Relaxed structures from a DFT study of NH2N adsorbed on Ru(10-15)

They can include metastable forms and reference structures, such as a clean host or a free molecule. Learned potentials proposed many of the starting structures, and made any amorphous part.

A slab (H2N2Ru80), relaxed in rev-vdW-DF2 with the first 40 atoms held:
84
Lattice="12.5651 0 0 -1.1695 10.7792 0 0 0 22.5" pbc="T T F"
Ru 6.883 0.747 6
Ru 6.591 3.442 6
Ru 6.299 6.136 6
Ru 6.006 8.831 6
Ru 0.308 0.034 6.134
Ru 0.016 2.728 6.134
Ru -0.276 5.423 6.134
Ru -0.569 8.118 6.134
Ru 4.544 1.856 6.804
Ru 4.252 4.551 6.804
Ru 3.96 7.246 6.804
Ru 3.667 9.941 6.804
Ru 10.535 1.143 6.937
Ru 10.242 3.838 6.937
Ru 9.95 6.533 6.937
Ru 9.657 9.227 6.937
Ru 2.498 0.271 7.607
Ru 2.205 2.966 7.607
Ru 1.913 5.661 7.607
Ru 1.621 8.355 7.607
Ru 8.196 2.252 7.741
Ru 7.903 4.947 7.741
Ru 7.611 7.642 7.741
Ru 7.318 10.337 7.741
Ru 0.159 1.381 8.411
Ru -0.134 4.075 8.411
Ru -0.426 6.77 8.411
Ru -0.718 9.465 8.411
Ru 6.149 0.667 8.544
Ru 5.857 3.362 8.544
Ru 5.564 6.057 8.544
Ru 5.272 8.752 8.544
Ru 10.385 2.49 9.214
Ru 10.092 5.185 9.214
Ru 9.8 7.88 9.214
Ru 9.508 10.574 9.214
Ru 3.81 1.777 9.348
Ru 3.518 4.471 9.348
Ru 3.225 7.166 9.348
Ru 2.933 9.861 9.348
Ru 8.349 0.9 10.007
Ru 8.05 3.593 10.011
Ru 7.736 6.296 9.984
Ru 7.48 8.981 10.019
Ru 1.768 0.198 10.108
Ru 1.474 2.89 10.119
Ru 1.181 5.58 10.114
Ru 0.892 8.274 10.111
Ru 5.993 2.002 10.794
Ru 5.711 4.72 10.807
Ru 5.417 7.393 10.805
Ru 5.114 10.107 10.794
Ru 11.967 1.302 10.931
Ru 11.674 4.015 10.947
Ru 11.408 6.697 10.943
Ru 11.087 9.389 10.936
Ru 3.93 0.429 11.642
Ru 3.638 3.114 11.642
Ru 3.337 5.811 11.643
Ru 3.056 8.513 11.643
Ru 9.622 2.405 11.739
Ru 9.363 5.038 11.716
Ru 8.748 10.481 11.746
Ru 9.081 7.826 11.798
Ru 1.572 1.545 12.322
Ru 1.267 4.234 12.341
Ru 1.02 6.921 12.328
Ru 0.717 9.624 12.315
Ru 7.559 0.817 12.472
Ru 7.232 3.465 12.473
Ru 6.641 8.94 12.476
Ru 6.932 6.193 12.597
Ru 11.888 2.643 13.087
Ru 11.581 5.387 13.139
Ru 11.413 8.107 13.091
Ru 11.013 10.752 13.084
Ru 5.312 1.93 13.235
Ru 5.009 4.621 13.234
N 8.855 6.333 13.156
Ru 4.728 7.328 13.236
Ru 4.433 10.021 13.233
N 9.699 6.047 14.297
H 9.289 5.247 14.805
H 9.723 6.868 14.925

A slab (H2N2Ru80), relaxed in rev-vdW-DF2 with the first 40 atoms held:
84
Lattice="12.5651 0 0 -1.1695 10.7792 0 0 0 22.5" pbc="T T F"
Ru 6.883 0.747 6
Ru 6.591 3.442 6
Ru 6.299 6.136 6
Ru 6.006 8.831 6
Ru 0.308 0.034 6.134
Ru 0.016 2.728 6.134
Ru -0.276 5.423 6.134
Ru -0.569 8.118 6.134
Ru 4.544 1.856 6.804
Ru 4.252 4.551 6.804
Ru 3.96 7.246 6.804
Ru 3.667 9.941 6.804
Ru 10.535 1.143 6.937
Ru 10.242 3.838 6.937
Ru 9.95 6.533 6.937
Ru 9.657 9.227 6.937
Ru 2.498 0.271 7.607
Ru 2.205 2.966 7.607
Ru 1.913 5.661 7.607
Ru 1.621 8.355 7.607
Ru 8.196 2.252 7.741
Ru 7.903 4.947 7.741
Ru 7.611 7.642 7.741
Ru 7.318 10.337 7.741
Ru 0.159 1.381 8.411
Ru -0.134 4.075 8.411
Ru -0.426 6.77 8.411
Ru -0.718 9.465 8.411
Ru 6.149 0.667 8.544
Ru 5.857 3.362 8.544
Ru 5.564 6.057 8.544
Ru 5.272 8.752 8.544
Ru 10.385 2.49 9.214
Ru 10.092 5.185 9.214
Ru 9.8 7.88 9.214
Ru 9.508 10.574 9.214
Ru 3.81 1.777 9.348
Ru 3.518 4.471 9.348
Ru 3.225 7.166 9.348
Ru 2.933 9.861 9.348
Ru 8.347 0.908 10.011
Ru 8.033 3.599 9.99
Ru 7.763 6.293 10.01
Ru 7.474 8.99 10.01
Ru 1.767 0.19 10.116
Ru 1.477 2.883 10.119
Ru 1.185 5.585 10.118
Ru 0.888 8.275 10.116
Ru 5.997 2.02 10.807
Ru 5.702 4.705 10.809
Ru 5.413 7.411 10.797
Ru 5.119 10.093 10.802
Ru 11.977 1.303 10.941
Ru 11.702 3.996 10.911
Ru 11.393 6.686 10.941
Ru 11.085 9.383 10.937
Ru 3.933 0.425 11.649
Ru 3.628 3.122 11.646
Ru 3.052 8.516 11.639
Ru 9.647 2.406 11.736
Ru 9.355 5.109 11.734
Ru 3.34 5.81 11.657
Ru 9.04 7.788 11.742
Ru 8.745 10.501 11.741
Ru 1.576 1.531 12.336
Ru 1.287 4.23 12.333
Ru 0.994 6.922 12.335
Ru 0.688 9.618 12.328
Ru 7.528 0.79 12.473
Ru 7.273 3.518 12.542
Ru 6.937 6.236 12.472
Ru 6.684 8.905 12.474
Ru 11.865 2.669 13.094
Ru 11.577 5.327 13.094
Ru 11.32 8.048 13.083
Ru 11.025 10.736 13.083
Ru 5.302 1.933 13.236
Ru 5.01 4.641 13.241
Ru 4.727 7.329 13.23
Ru 4.44 10.024 13.236
N 9.958 3.808 13.306
N 8.79 3.683 14.178
H 8.875 2.841 14.765
H 8.694 4.524 14.764

A slab (H2N2Ru80), relaxed in rev-vdW-DF2 with the first 40 atoms held:
84
Lattice="12.5651 0 0 -1.1695 10.7792 0 0 0 22.5" pbc="T T F"
Ru 6.883 0.747 6
Ru 6.591 3.442 6
Ru 6.299 6.136 6
Ru 6.006 8.831 6
Ru 0.308 0.034 6.134
Ru 0.016 2.728 6.134
Ru -0.276 5.423 6.134
Ru -0.569 8.118 6.134
Ru 4.544 1.856 6.804
Ru 4.252 4.551 6.804
Ru 3.96 7.246 6.804
Ru 3.667 9.941 6.804
Ru 10.535 1.143 6.937
Ru 10.242 3.838 6.937
Ru 9.95 6.533 6.937
Ru 9.657 9.227 6.937
Ru 2.498 0.271 7.607
Ru 2.205 2.966 7.607
Ru 1.913 5.661 7.607
Ru 1.621 8.355 7.607
Ru 8.196 2.252 7.741
Ru 7.903 4.947 7.741
Ru 7.611 7.642 7.741
Ru 7.318 10.337 7.741
Ru 0.159 1.381 8.411
Ru -0.134 4.075 8.411
Ru -0.426 6.77 8.411
Ru -0.718 9.465 8.411
Ru 6.149 0.667 8.544
Ru 5.857 3.362 8.544
Ru 5.564 6.057 8.544
Ru 5.272 8.752 8.544
Ru 10.385 2.49 9.214
Ru 10.092 5.185 9.214
Ru 9.8 7.88 9.214
Ru 9.508 10.574 9.214
Ru 3.81 1.777 9.348
Ru 3.518 4.471 9.348
Ru 3.225 7.166 9.348
Ru 2.933 9.861 9.348
Ru 8.35 0.904 10.007
Ru 8.059 3.601 10.018
Ru 7.765 6.298 10.007
Ru 7.47 8.991 10.01
Ru 1.763 0.191 10.109
Ru 1.471 2.886 10.111
Ru 1.177 5.58 10.109
Ru 0.891 8.275 10.112
Ru 5.994 2.006 10.798
Ru 5.701 4.717 10.798
Ru 5.419 7.399 10.791
Ru 5.125 10.106 10.791
Ru 11.971 1.296 10.932
Ru 11.676 3.994 10.933
Ru 11.384 6.691 10.932
Ru 11.09 9.383 10.935
Ru 3.916 0.421 11.646
Ru 3.626 3.121 11.606
Ru 3.33 5.817 11.645
Ru 9.626 2.405 11.745
Ru 9.332 5.106 11.746
Ru 9.045 7.798 11.739
Ru 3.055 8.512 11.655
Ru 8.754 10.492 11.739
Ru 1.579 1.534 12.316
Ru 1.283 4.228 12.317
Ru 0.99 6.926 12.323
Ru 0.701 9.614 12.323
Ru 7.563 0.817 12.471
Ru 7.302 3.519 12.453
Ru 6.977 6.216 12.471
Ru 6.67 8.904 12.468
Ru 11.884 2.651 13.079
Ru 11.594 5.348 13.077
Ru 11.306 8.044 13.08
Ru 11.014 10.739 13.079
Ru 4.746 7.314 13.225
Ru 4.451 10.044 13.226
Ru 5.323 1.889 13.291
Ru 5.019 4.687 13.291
N 5.235 3.295 14.634
N 5.054 3.274 15.956
H 5.372 2.433 16.441
H 5.191 4.16 16.444

A slab (H2N2Ru80), relaxed in rev-vdW-DF2 with the first 40 atoms held:
84
Lattice="12.5651 0 0 -1.1695 10.7792 0 0 0 22.5" pbc="T T F"
Ru 6.883 0.747 6
Ru 6.591 3.442 6
Ru 6.299 6.136 6
Ru 6.006 8.831 6
Ru 0.308 0.034 6.134
Ru 0.016 2.728 6.134
Ru -0.276 5.423 6.134
Ru -0.569 8.118 6.134
Ru 4.544 1.856 6.804
Ru 4.252 4.551 6.804
Ru 3.96 7.246 6.804
Ru 3.667 9.941 6.804
Ru 10.535 1.143 6.937
Ru 10.242 3.838 6.937
Ru 9.95 6.533 6.937
Ru 9.657 9.227 6.937
Ru 2.498 0.271 7.607
Ru 2.205 2.966 7.607
Ru 1.913 5.661 7.607
Ru 1.621 8.355 7.607
Ru 8.196 2.252 7.741
Ru 7.903 4.947 7.741
Ru 7.611 7.642 7.741
Ru 7.318 10.337 7.741
Ru 0.159 1.381 8.411
Ru -0.134 4.075 8.411
Ru -0.426 6.77 8.411
Ru -0.718 9.465 8.411
Ru 6.149 0.667 8.544
Ru 5.857 3.362 8.544
Ru 5.564 6.057 8.544
Ru 5.272 8.752 8.544
Ru 10.385 2.49 9.214
Ru 10.092 5.185 9.214
Ru 9.8 7.88 9.214
Ru 9.508 10.574 9.214
Ru 3.81 1.777 9.348
Ru 3.518 4.471 9.348
Ru 3.225 7.166 9.348
Ru 2.933 9.861 9.348
Ru 8.345 0.905 10.013
Ru 8.057 3.602 10.018
Ru 7.763 6.3 10.008
Ru 7.47 8.992 10.009
Ru 1.765 0.188 10.107
Ru 1.472 2.889 10.112
Ru 1.18 5.584 10.112
Ru 0.89 8.277 10.112
Ru 5.985 2.017 10.816
Ru 5.707 4.715 10.805
Ru 5.421 7.403 10.79
Ru 5.124 10.103 10.792
Ru 11.971 1.297 10.93
Ru 11.675 3.993 10.933
Ru 11.386 6.692 10.932
Ru 11.09 9.384 10.935
Ru 3.921 0.429 11.644
Ru 3.632 3.125 11.596
Ru 9.618 2.408 11.745
Ru 9.332 5.109 11.747
Ru 3.34 5.808 11.661
Ru 9.045 7.799 11.741
Ru 3.045 8.512 11.654
Ru 8.76 10.49 11.735
Ru 1.568 1.532 12.313
Ru 1.281 4.227 12.322
Ru 0.99 6.928 12.326
Ru 0.702 9.617 12.322
Ru 7.54 0.821 12.476
Ru 7.317 3.527 12.453
Ru 6.978 6.209 12.474
Ru 6.67 8.913 12.468
Ru 11.885 2.651 13.078
Ru 11.591 5.348 13.077
Ru 11.305 8.044 13.08
Ru 11.013 10.742 13.079
Ru 4.736 7.329 13.225
Ru 4.445 10.016 13.222
Ru 5.34 1.889 13.321
Ru 4.981 4.741 13.294
H 3.016 2.711 14.639
N 5.009 3.31 14.63
N 3.965 2.437 14.945
H 4.019 2.049 15.891

A slab (H2N2Ru80), relaxed in rev-vdW-DF2 with the first 40 atoms held:
84
Lattice="12.5651 0 0 -1.1695 10.7792 0 0 0 22.5" pbc="T T F"
Ru 6.883 0.747 6
Ru 6.591 3.442 6
Ru 6.299 6.136 6
Ru 6.006 8.831 6
Ru 0.308 0.034 6.134
Ru 0.016 2.728 6.134
Ru -0.276 5.423 6.134
Ru -0.569 8.118 6.134
Ru 4.544 1.856 6.804
Ru 4.252 4.551 6.804
Ru 3.96 7.246 6.804
Ru 3.667 9.941 6.804
Ru 10.535 1.143 6.937
Ru 10.242 3.838 6.937
Ru 9.95 6.533 6.937
Ru 9.657 9.227 6.937
Ru 2.498 0.271 7.607
Ru 2.205 2.966 7.607
Ru 1.913 5.661 7.607
Ru 1.621 8.355 7.607
Ru 8.196 2.252 7.741
Ru 7.903 4.947 7.741
Ru 7.611 7.642 7.741
Ru 7.318 10.337 7.741
Ru 0.159 1.381 8.411
Ru -0.134 4.075 8.411
Ru -0.426 6.77 8.411
Ru -0.718 9.465 8.411
Ru 6.149 0.667 8.544
Ru 5.857 3.362 8.544
Ru 5.564 6.057 8.544
Ru 5.272 8.752 8.544
Ru 10.385 2.49 9.214
Ru 10.092 5.185 9.214
Ru 9.8 7.88 9.214
Ru 9.508 10.574 9.214
Ru 3.81 1.777 9.348
Ru 3.518 4.471 9.348
Ru 3.225 7.166 9.348
Ru 2.933 9.861 9.348
Ru 8.348 0.905 10.006
Ru 8.058 3.605 10.011
Ru 7.757 6.296 9.993
Ru 7.473 8.987 10.012
Ru 1.769 0.199 10.109
Ru 1.477 2.878 10.109
Ru 1.179 5.588 10.129
Ru 0.888 8.268 10.128
Ru 6.009 2.016 10.791
Ru 5.711 4.708 10.795
Ru 5.415 7.404 10.796
Ru 5.123 10.103 10.796
Ru 11.961 1.298 10.938
Ru 11.676 3.987 10.921
Ru 11.38 6.688 10.931
Ru 11.09 9.389 10.921
Ru 3.922 0.426 11.648
Ru 3.63 3.12 11.648
Ru 3.332 5.818 11.646
Ru 3.041 8.507 11.647
Ru 9.63 2.409 11.738
Ru 8.752 10.492 11.738
Ru 9.335 5.101 11.751
Ru 9.041 7.8 11.754
Ru 1.559 1.53 12.328
Ru 1.315 4.181 12.311
Ru 0.72 9.671 12.311
Ru 1.05 6.928 12.404
Ru 7.549 0.819 12.469
Ru 7.256 3.516 12.47
Ru 6.966 6.21 12.47
Ru 6.669 8.905 12.471
Ru 11.884 2.686 13.077
Ru 11.556 5.295 13.133
Ru 11.255 8.087 13.134
Ru 11.012 10.706 13.078
Ru 5.317 1.94 13.224
Ru 5.03 4.638 13.23
Ru 4.726 7.329 13.228
Ru 4.444 10.025 13.232
N -0.086 6.806 14.086
N 0.354 6.859 15.395
H 0.948 6.055 15.622
H 0.828 7.746 15.594
